Relaxed crystal structures

InAlN2 (Cm), relaxed in r2SCAN:
{"group": "Cm", "cell": {"a": 5.708, "b": 16.604, "c": 5.376, "beta": 90.03}, "sites": [["In", "2a", 0.3333, 0, 0], ["In", "4b", 0.8362, 0.1047, -0.0015], ["Al", "4b", 0.3196, 0.1992, -0.0014], ["Al", "2a", 0.6701, 0, 0.5036], ["Al", "4b", 0.1678, 0.0964, 0.4994], ["In", "4b", 0.6535, 0.2008, 0.4969], ["N", "2a", 0.3393, 0, 0.4075], ["N", "4b", 0.8459, 0.0917, 0.401], ["N", "4b", 0.3039, 0.1887, 0.35], ["N", "2a", 0.676, 0, 0.8511], ["N", "4b", 0.1841, 0.1083, 0.8492], ["N", "4b", 0.6375, 0.211, 0.9014]]}

CdAl2SnN4 (Pc), relaxed in r2SCAN:
{"group": "Pn", "cell": {"a": 5.368, "b": 5.707, "c": 6.626, "beta": 89.83}, "sites": [["Al", "2a", 0, 0.8223, 0.1256], ["Al", "2a", 0.0008, 0.3309, 0.3747], ["Cd", "2a", 0.4982, 0.1584, 0.1244], ["Sn", "2a", 0.4999, 0.6594, 0.3771], ["N", "2a", 0.9231, 0.1474, 0.1397], ["N", "2a", 0.8848, 0.6435, 0.3458], ["N", "2a", 0.3504, 0.7894, 0.1116], ["N", "2a", 0.3507, 0.3286, 0.4052]]}

ZnAl2TiN4 (P3m1), relaxed in r2SCAN:
{"group": "P3m1", "cell": {"a": 3.08, "c": 10.221}, "sites": [["Ti", "1a", 0, 0, 0], ["N", "1b", "1/3", "2/3", 0.1214], ["Zn", "1c", "2/3", "1/3", 0.229], ["N", "1c", "2/3", "1/3", 0.4189], ["Al", "1b", "1/3", "2/3", 0.4755], ["N", "1b", "1/3", "2/3", 0.6616], ["Al", "1c", "2/3", "1/3", 0.7198], ["N", "1c", "2/3", "1/3", 0.9058]]}

ZnAl3TiN5 (P63mc), relaxed in r2SCAN:
{"group": "P6_3mc", "cell": {"a": 3.086, "c": 25.42}, "sites": [["Ti", "2a", 0, 0, 0], ["N", "2b", "1/3", "2/3", 0.0487], ["Zn", "2b", "1/3", "2/3", 0.592], ["N", "2b", "1/3", "2/3", 0.6683], ["Al", "2b", "1/3", "2/3", 0.191], ["N", "2b", "1/3", "2/3", 0.2658], ["Al", "2b", "1/3", "2/3", 0.7893], ["N", "2b", "1/3", "2/3", 0.8641], ["Al", "2b", "1/3", "2/3", 0.3874], ["N", "2b", "1/3", "2/3", 0.4622]]}
